Relaxed structures from a DFT study of N2 adsorbed on α-quartz SiO2(0001) with 9.7 geminal silanols per nm²

They can include metastable forms and reference structures, such as a clean host or a free molecule. Learned potentials proposed many of the starting structures, and made any amorphous part.

A slab (H28N2O84Si35), relaxed in r2SCAN+rVV10 with the first 56 atoms held:
149
Lattice="12.8783 0 0 -6.4392 11.153 0 0 0 26" pbc="T T F"
O 4.898 0.035 5
H 0.004 0.703 5.009
O 0.299 1.628 5
H 8.283 2.296 5.009
O 8.578 3.221 5
H 3.683 3.89 5.009
O 3.978 4.815 5
H -0.916 5.483 5.009
O -0.621 6.408 5
H 7.363 7.076 5.009
O 7.658 8.001 5
H 2.764 8.669 5.009
O 3.058 9.595 5
H -1.836 10.263 5.009
H 6.634 0.006 5.192
H 2.035 1.599 5.192
H 10.314 3.192 5.192
H 5.714 4.786 5.192
H 1.115 6.379 5.192
H -3.485 7.972 5.192
H 4.794 9.565 5.192
O 7.541 0.274 5.441
O 2.942 1.867 5.441
O -1.658 3.46 5.441
O 6.621 5.053 5.441
O 2.022 6.647 5.441
O -2.578 8.24 5.441
O 5.701 9.833 5.441
Si 4.106 0.968 6.098
Si -0.493 2.562 6.098
Si 7.786 4.155 6.098
Si 3.187 5.748 6.098
Si -1.413 7.341 6.098
Si 6.866 8.935 6.098
Si 2.267 10.528 6.098
O 9.677 0.513 6.697
O 5.077 2.107 6.697
O 0.478 3.7 6.697
O 8.757 5.293 6.697
O 4.157 6.887 6.697
O -0.442 8.48 6.697
O -5.042 10.073 6.697
O -0.869 1.538 7.291
O 7.41 3.131 7.291
O 2.81 4.724 7.291
O -1.789 6.317 7.291
O 6.49 7.911 7.291
O 1.891 9.504 7.291
O -2.709 11.097 7.291
Si 10.744 0.739 7.89
Si 6.144 2.333 7.89
Si 1.545 3.926 7.89
Si -3.054 5.519 7.89
Si 5.224 7.113 7.89
Si 0.625 8.706 7.89
Si -3.974 10.299 7.89
O 6.619 0.913 8.483
O 2.016 2.506 8.485
O 10.296 4.099 8.485
O 5.696 5.693 8.485
O 1.097 7.286 8.486
O -3.503 8.879 8.485
O 4.778 10.472 8.485
O 10.066 1.574 9.095
O 5.466 3.167 9.096
O 0.866 4.761 9.095
O 9.146 6.354 9.095
O 4.545 7.947 9.095
O -0.053 9.541 9.095
O -4.652 11.134 9.096
Si 1.748 1.475 9.699
Si 10.027 3.068 9.7
Si 5.427 4.662 9.699
Si 0.828 6.255 9.7
Si -3.772 7.848 9.7
Si 4.507 9.441 9.699
Si -0.091 11.036 9.697
O 4.895 0.093 10.37
O 0.296 1.681 10.377
O 8.575 3.275 10.377
O 3.975 4.868 10.377
O -0.623 6.465 10.379
O 7.654 8.055 10.376
O 3.054 9.65 10.374
O 7.489 0.119 10.818
O 2.891 1.715 10.817
O -1.708 3.305 10.818
O 6.571 4.899 10.817
O 1.971 6.491 10.819
O -2.629 8.086 10.819
O 5.649 9.677 10.819
Si 4.189 1.031 11.482
Si -0.411 2.624 11.485
Si 7.868 4.218 11.485
Si 3.269 5.81 11.486
Si -1.331 7.407 11.487
Si 6.947 8.996 11.485
Si 2.348 10.592 11.484
O 9.858 0.534 11.987
O 5.258 2.124 11.99
O 0.66 3.718 11.99
O 8.938 5.313 11.988
O 4.338 6.905 11.989
O -0.265 8.504 11.994
O -4.863 10.091 11.99
O 3.738 0.197 12.788
O -0.862 1.798 12.799
O 7.416 3.392 12.799
O 2.819 4.983 12.8
O -1.782 6.578 12.8
O 6.497 8.168 12.799
O 1.9 9.763 12.797
Si 10.766 0.891 13.282
Si 6.168 2.484 13.284
Si 1.569 4.077 13.284
Si -3.031 5.671 13.283
Si 5.247 7.263 13.284
Si 0.65 8.86 13.286
Si -3.95 10.45 13.282
O 6.913 1.238 13.998
O 2.309 2.828 13.999
O -2.291 4.42 13.995
O 5.987 6.013 13.997
O 1.391 7.607 13.993
O -3.217 9.201 14.001
O 5.068 10.794 13.993
H 6.498 0.375 14.198
H 1.901 1.956 14.177
H 10.178 3.553 14.183
H 5.578 5.145 14.184
H 0.981 6.74 14.183
H -3.625 8.331 14.184
H 4.66 9.926 14.183
H 0.609 0.005 14.274
O 1.563 0.2 14.286
H 8.886 1.592 14.281
O 9.841 1.788 14.29
H 4.286 3.189 14.272
O 5.24 3.382 14.29
H -0.31 4.779 14.285
O 0.644 4.975 14.291
H 7.967 6.37 14.284
O 8.921 6.567 14.291
H 3.369 7.966 14.283
O 4.323 8.162 14.291
H -1.221 9.578 14.299
O -0.265 9.758 14.3
N 4.246 0.72 15.993
N 3.91 1.137 16.945

A slab (H28N2O84Si35), relaxed in r2SCAN+rVV10 with the first 56 atoms held:
149
Lattice="12.8783 0 0 -6.4392 11.153 0 0 0 26" pbc="T T F"
O 4.898 0.035 5
H 0.004 0.703 5.009
O 0.299 1.628 5
H 8.283 2.296 5.009
O 8.578 3.221 5
H 3.683 3.89 5.009
O 3.978 4.815 5
H -0.916 5.483 5.009
O -0.621 6.408 5
H 7.363 7.076 5.009
O 7.658 8.001 5
H 2.764 8.669 5.009
O 3.058 9.595 5
H -1.836 10.263 5.009
H 6.634 0.006 5.192
H 2.035 1.599 5.192
H 10.314 3.192 5.192
H 5.714 4.786 5.192
H 1.115 6.379 5.192
H -3.485 7.972 5.192
H 4.794 9.565 5.192
O 7.541 0.274 5.441
O 2.942 1.867 5.441
O -1.658 3.46 5.441
O 6.621 5.053 5.441
O 2.022 6.647 5.441
O -2.578 8.24 5.441
O 5.701 9.833 5.441
Si 4.106 0.968 6.098
Si -0.493 2.562 6.098
Si 7.786 4.155 6.098
Si 3.187 5.748 6.098
Si -1.413 7.341 6.098
Si 6.866 8.935 6.098
Si 2.267 10.528 6.098
O 9.677 0.513 6.697
O 5.077 2.107 6.697
O 0.478 3.7 6.697
O 8.757 5.293 6.697
O 4.157 6.887 6.697
O -0.442 8.48 6.697
O -5.042 10.073 6.697
O -0.869 1.538 7.291
O 7.41 3.131 7.291
O 2.81 4.724 7.291
O -1.789 6.317 7.291
O 6.49 7.911 7.291
O 1.891 9.504 7.291
O -2.709 11.097 7.291
Si 10.744 0.739 7.89
Si 6.144 2.333 7.89
Si 1.545 3.926 7.89
Si -3.054 5.519 7.89
Si 5.224 7.113 7.89
Si 0.625 8.706 7.89
Si -3.974 10.299 7.89
O 6.616 0.913 8.486
O 2.017 2.506 8.486
O 10.297 4.099 8.485
O 5.7 5.693 8.483
O 1.097 7.286 8.485
O -3.502 8.879 8.485
O 4.777 10.472 8.485
O 10.065 1.574 9.095
O 5.466 3.168 9.095
O 0.867 4.761 9.096
O 9.146 6.354 9.095
O 4.546 7.947 9.096
O -0.053 9.541 9.095
O -4.652 11.134 9.095
Si 1.748 1.475 9.7
Si 10.026 3.068 9.699
Si 5.429 4.663 9.697
Si 0.828 6.255 9.699
Si -3.771 7.848 9.7
Si 4.508 9.441 9.7
Si -0.092 11.035 9.7
O 4.897 0.092 10.379
O 0.296 1.682 10.377
O 8.574 3.276 10.374
O 3.976 4.873 10.369
O -0.624 6.462 10.377
O 7.656 8.055 10.377
O 3.056 9.649 10.377
O 7.491 0.119 10.818
O 2.89 1.713 10.819
O -1.71 3.304 10.819
O 6.57 4.899 10.818
O 1.971 6.495 10.817
O -2.627 8.086 10.818
O 5.651 9.679 10.817
Si 4.188 1.034 11.487
Si -0.412 2.624 11.486
Si 7.868 4.218 11.484
Si 3.269 5.811 11.481
Si -1.33 7.404 11.485
Si 6.949 8.998 11.485
Si 2.349 10.591 11.486
O 9.858 0.533 11.989
O 5.255 2.131 11.993
O 0.656 3.719 11.991
O 8.938 5.314 11.986
O 4.338 6.905 11.99
O -0.259 8.498 11.99
O -4.86 10.093 11.988
O 3.738 0.205 12.8
O -0.861 1.796 12.8
O 7.42 3.39 12.797
O 2.819 4.977 12.788
O -1.781 6.578 12.799
O 6.497 8.172 12.799
O 1.899 9.764 12.8
Si 10.767 0.891 13.284
Si 6.169 2.487 13.285
Si 1.57 4.078 13.283
Si -3.032 5.671 13.282
Si 5.248 7.264 13.284
Si 0.65 8.857 13.284
Si -3.951 10.451 13.283
O 6.91 1.235 13.993
O 2.303 2.829 14.002
O -2.291 4.422 13.994
O 5.992 6.018 13.998
O 1.391 7.609 13.999
O -3.21 9.201 13.995
O 5.068 10.794 13.997
H 6.5 0.368 14.184
H 1.895 1.959 14.184
H 10.179 3.554 14.183
H 5.577 5.155 14.196
H 0.983 6.737 14.177
H -3.62 8.333 14.183
H 4.659 9.926 14.184
O 1.562 0.195 14.29
H 8.888 1.594 14.283
O 9.842 1.79 14.291
H 4.298 3.205 14.297
O 5.254 3.386 14.299
H -0.31 4.787 14.275
O 0.645 4.982 14.286
H 7.967 6.373 14.281
O 8.921 6.569 14.289
H 3.366 7.971 14.271
O 4.321 8.164 14.289
H -1.229 9.559 14.285
O -0.275 9.755 14.291
H -5.83 11.151 14.284
N 3.346 5.503 15.989
N 3.07 5.926 16.958

A slab (H28N2O84Si35), relaxed in r2SCAN+rVV10 with the first 56 atoms held:
149
Lattice="12.8783 0 0 -6.4392 11.153 0 0 0 26" pbc="T T F"
O 4.898 0.035 5
H 0.004 0.703 5.009
O 0.299 1.628 5
H 8.283 2.296 5.009
O 8.578 3.221 5
H 3.683 3.89 5.009
O 3.978 4.815 5
H -0.916 5.483 5.009
O -0.621 6.408 5
H 7.363 7.076 5.009
O 7.658 8.001 5
H 2.764 8.669 5.009
O 3.058 9.595 5
H -1.836 10.263 5.009
H 6.634 0.006 5.192
H 2.035 1.599 5.192
H 10.314 3.192 5.192
H 5.714 4.786 5.192
H 1.115 6.379 5.192
H -3.485 7.972 5.192
H 4.794 9.565 5.192
O 7.541 0.274 5.441
O 2.942 1.867 5.441
O -1.658 3.46 5.441
O 6.621 5.053 5.441
O 2.022 6.647 5.441
O -2.578 8.24 5.441
O 5.701 9.833 5.441
Si 4.106 0.968 6.098
Si -0.493 2.562 6.098
Si 7.786 4.155 6.098
Si 3.187 5.748 6.098
Si -1.413 7.341 6.098
Si 6.866 8.935 6.098
Si 2.267 10.528 6.098
O 9.677 0.513 6.697
O 5.077 2.107 6.697
O 0.478 3.7 6.697
O 8.757 5.293 6.697
O 4.157 6.887 6.697
O -0.442 8.48 6.697
O -5.042 10.073 6.697
O -0.869 1.538 7.291
O 7.41 3.131 7.291
O 2.81 4.724 7.291
O -1.789 6.317 7.291
O 6.49 7.911 7.291
O 1.891 9.504 7.291
O -2.709 11.097 7.291
Si 10.744 0.739 7.89
Si 6.144 2.333 7.89
Si 1.545 3.926 7.89
Si -3.054 5.519 7.89
Si 5.224 7.113 7.89
Si 0.625 8.706 7.89
Si -3.974 10.299 7.89
O 6.616 0.913 8.486
O 2.017 2.506 8.485
O 10.297 4.099 8.485
O 5.7 5.693 8.483
O 1.096 7.286 8.484
O -3.502 8.879 8.485
O 4.777 10.472 8.485
O 10.065 1.573 9.095
O 5.466 3.168 9.095
O 0.867 4.761 9.096
O 9.146 6.354 9.095
O 4.546 7.947 9.096
O -0.054 9.541 9.095
O -4.652 11.134 9.095
Si 1.747 1.475 9.7
Si 10.026 3.068 9.699
Si 5.428 4.663 9.697
Si 0.828 6.255 9.699
Si -3.771 7.848 9.7
Si 4.508 9.441 9.699
Si -0.092 11.035 9.7
O 4.897 0.092 10.379
O 0.295 1.682 10.376
O 8.573 3.276 10.374
O 3.975 4.874 10.369
O -0.624 6.462 10.377
O 7.656 8.055 10.377
O 3.056 9.648 10.377
O 7.491 0.118 10.818
O 2.89 1.713 10.819
O -1.71 3.304 10.818
O 6.57 4.9 10.817
O 1.972 6.496 10.816
O -2.627 8.086 10.817
O 5.651 9.679 10.817
Si 4.188 1.034 11.487
Si -0.412 2.623 11.485
Si 7.868 4.219 11.483
Si 3.269 5.811 11.481
Si -1.33 7.404 11.485
Si 6.948 8.998 11.485
Si 2.349 10.591 11.485
O 9.858 0.533 11.989
O 5.254 2.131 11.993
O 0.656 3.719 11.989
O 8.938 5.314 11.986
O 4.338 6.905 11.991
O -0.259 8.498 11.99
O -4.86 10.093 11.988
O 3.737 0.205 12.8
O -0.861 1.796 12.799
O 7.419 3.391 12.797
O 2.818 4.977 12.788
O -1.782 6.578 12.799
O 6.497 8.172 12.799
O 1.9 9.763 12.8
Si 10.767 0.891 13.284
Si 6.169 2.487 13.285
Si 1.569 4.077 13.282
Si -3.032 5.671 13.282
Si 5.249 7.264 13.284
Si 0.65 8.857 13.284
Si -3.951 10.451 13.283
O 6.911 1.235 13.993
O 2.302 2.829 14.001
O -2.291 4.422 13.993
O 5.994 6.018 13.998
O 1.39 7.608 14
O -3.21 9.201 13.995
O 5.067 10.794 13.997
H 6.5 0.368 14.183
H 1.894 1.959 14.183
H 10.179 3.554 14.182
H 5.578 5.155 14.198
H 0.982 6.737 14.177
H -3.62 8.333 14.183
H 4.658 9.925 14.184
O 1.562 0.194 14.291
H 8.888 1.594 14.283
O 9.842 1.79 14.29
H 4.298 3.205 14.297
O 5.254 3.386 14.299
H -0.311 4.786 14.273
O 0.643 4.981 14.285
H 7.967 6.373 14.281
O 8.921 6.569 14.289
H 3.367 7.969 14.274
O 4.322 8.162 14.291
H -1.229 9.56 14.284
O -0.275 9.756 14.291
H -5.831 11.151 14.283
N 3.321 5.493 15.992
N 2.988 5.879 16.958

A slab (H28N2O84Si35), relaxed in r2SCAN+rVV10 with the first 56 atoms held:
149
Lattice="12.8783 0 0 -6.4392 11.153 0 0 0 26" pbc="T T F"
O 4.898 0.035 5
H 0.004 0.703 5.009
O 0.299 1.628 5
H 8.283 2.296 5.009
O 8.578 3.221 5
H 3.683 3.89 5.009
O 3.978 4.815 5
H -0.916 5.483 5.009
O -0.621 6.408 5
H 7.363 7.076 5.009
O 7.658 8.001 5
H 2.764 8.669 5.009
O 3.058 9.595 5
H -1.836 10.263 5.009
H 6.634 0.006 5.192
H 2.035 1.599 5.192
H 10.314 3.192 5.192
H 5.714 4.786 5.192
H 1.115 6.379 5.192
H -3.485 7.972 5.192
H 4.794 9.565 5.192
O 7.541 0.274 5.441
O 2.942 1.867 5.441
O -1.658 3.46 5.441
O 6.621 5.053 5.441
O 2.022 6.647 5.441
O -2.578 8.24 5.441
O 5.701 9.833 5.441
Si 4.106 0.968 6.098
Si -0.493 2.562 6.098
Si 7.786 4.155 6.098
Si 3.187 5.748 6.098
Si -1.413 7.341 6.098
Si 6.866 8.935 6.098
Si 2.267 10.528 6.098
O 9.677 0.513 6.697
O 5.077 2.107 6.697
O 0.478 3.7 6.697
O 8.757 5.293 6.697
O 4.157 6.887 6.697
O -0.442 8.48 6.697
O -5.042 10.073 6.697
O -0.869 1.538 7.291
O 7.41 3.131 7.291
O 2.81 4.724 7.291
O -1.789 6.317 7.291
O 6.49 7.911 7.291
O 1.891 9.504 7.291
O -2.709 11.097 7.291
Si 10.744 0.739 7.89
Si 6.144 2.333 7.89
Si 1.545 3.926 7.89
Si -3.054 5.519 7.89
Si 5.224 7.113 7.89
Si 0.625 8.706 7.89
Si -3.974 10.299 7.89
O 6.616 0.913 8.486
O 2.016 2.506 8.485
O 10.296 4.099 8.486
O 5.696 5.693 8.485
O 1.097 7.286 8.485
O -3.499 8.879 8.483
O 4.777 10.472 8.485
O 10.065 1.574 9.095
O 5.466 3.168 9.096
O 0.866 4.761 9.095
O 9.146 6.354 9.095
O 4.546 7.948 9.096
O -0.053 9.541 9.095
O -4.652 11.133 9.096
Si 1.748 1.475 9.699
Si 10.027 3.068 9.7
Si 5.427 4.662 9.7
Si 0.827 6.255 9.699
Si -3.77 7.849 9.697
Si 4.508 9.442 9.7
Si -0.092 11.035 9.7
O 4.896 0.089 10.378
O 0.296 1.681 10.377
O 8.576 3.279 10.379
O 3.975 4.868 10.377
O -0.625 6.463 10.375
O 7.655 8.06 10.369
O 3.056 9.649 10.377
O 7.491 0.12 10.818
O 2.891 1.712 10.817
O -1.708 3.304 10.818
O 6.57 4.9 10.819
O 1.969 6.49 10.819
O -2.629 8.086 10.818
O 5.651 9.682 10.817
Si 4.188 1.032 11.486
Si -0.41 2.624 11.486
Si 7.868 4.221 11.487
Si 3.267 5.81 11.486
Si -1.331 7.405 11.484
Si 6.949 8.997 11.482
Si 2.349 10.591 11.486
O 9.859 0.532 11.99
O 5.258 2.127 11.989
O 0.659 3.719 11.989
O 8.934 5.318 11.994
O 4.335 6.905 11.99
O -0.261 8.5 11.987
O -4.861 10.091 11.991
O 3.736 0.206 12.799
O -0.86 1.796 12.8
O 7.417 3.392 12.8
O 2.818 4.982 12.8
O -1.78 6.577 12.798
O 6.497 8.163 12.788
O 1.898 9.765 12.799
Si 10.768 0.891 13.285
Si 6.168 2.485 13.284
Si 1.568 4.077 13.284
Si -3.03 5.674 13.286
Si 5.248 7.264 13.282
Si 0.647 8.858 13.282
Si -3.951 10.45 13.285
O 6.908 1.235 13.995
O 2.307 2.827 13.998
O -2.289 4.422 13.994
O 5.981 6.016 14.003
O 1.388 7.609 13.994
O -3.205 9.204 13.998
O 5.069 10.795 14
H 6.498 0.367 14.183
H 1.898 1.959 14.185
H 10.18 3.555 14.184
H 5.573 5.146 14.185
H 0.98 6.74 14.183
H -3.62 8.342 14.199
H 4.66 9.923 14.177
H 0.607 0.001 14.275
O 1.561 0.194 14.292
H 8.89 1.594 14.285
O 9.843 1.79 14.291
H 4.288 3.185 14.284
O 5.242 3.382 14.291
H -0.311 4.78 14.283
O 0.643 4.976 14.29
H 7.977 6.392 14.298
O 8.933 6.573 14.3
H 3.368 7.973 14.274
O 4.322 8.168 14.285
H -1.232 9.559 14.281
O -0.278 9.756 14.289
N 6.999 8.676 15.991
N 6.651 9.051 16.956
